Relaxed crystal structures

PdPtS2 (Pmna), relaxed in r2SCAN:
{"group": "Pmna", "cell": {"a": 6.145, "b": 4.956, "c": 4.928}, "sites": [["Pd", "2a", 0, 0, 0], ["Pt", "2c", 0.5, 0.5, 0], ["S", "4g", 0.25, 0.252, 0.25]]}

CuBeS2 (I-42d), relaxed in r2SCAN:
{"group": "I-42d", "cell": {"a": 5.068, "c": 9.876}, "sites": [["Cu", "4a", 0, 0, 0], ["Be", "4b", 0, 0, 0.5], ["S", "8d", 0.2749, 0.25, 0.125]]}

CuAlS2 (Pmc21), relaxed in r2SCAN:
{"group": "Pmc2_1", "cell": {"a": 3.685, "b": 6.467, "c": 6.161}, "sites": [["Cu", "2a", 0, 0.3269, 0], ["Al", "2b", 0.5, 0.8368, -0.0118], ["S", "2a", 0, 0.3364, 0.37], ["S", "2b", 0.5, 0.8379, 0.3567]]}

CuAlS2 (Cmmm), relaxed in r2SCAN:
{"group": "Cmmm", "cell": {"a": 9.143, "b": 9.135, "c": 3.706}, "sites": [["Cu", "4g", 0.1701, 0, 0], ["Al", "4j", 0, 0.3348, 0.5], ["S", "4i", 0, 0.1918, 0], ["S", "4h", 0.3139, 0, 0.5]]}

CuVS2 (P31m), relaxed in r2SCAN:
{"group": "P31m", "cell": {"a": 6.113, "c": 6.046}, "sites": [["V", "3c", 0.2973, 0, 0], ["Cu", "3c", 0.6504, 0, 0.422], ["S", "1a", 0, 0, 0.2668], ["S", "2b", "1/3", "2/3", 0.2264], ["S", "3c", 0.6504, 0, 0.7868]]}

NiAlS2 (Cmmm), relaxed in r2SCAN:
{"group": "Cmmm", "cell": {"a": 8.542, "b": 9.543, "c": 3.652}, "sites": [["Ni", "4g", 0.1367, 0, 0], ["Al", "4j", 0, 0.3422, 0.5], ["S", "4i", 0, 0.2023, 0], ["S", "4h", 0.3001, 0, 0.5]]}
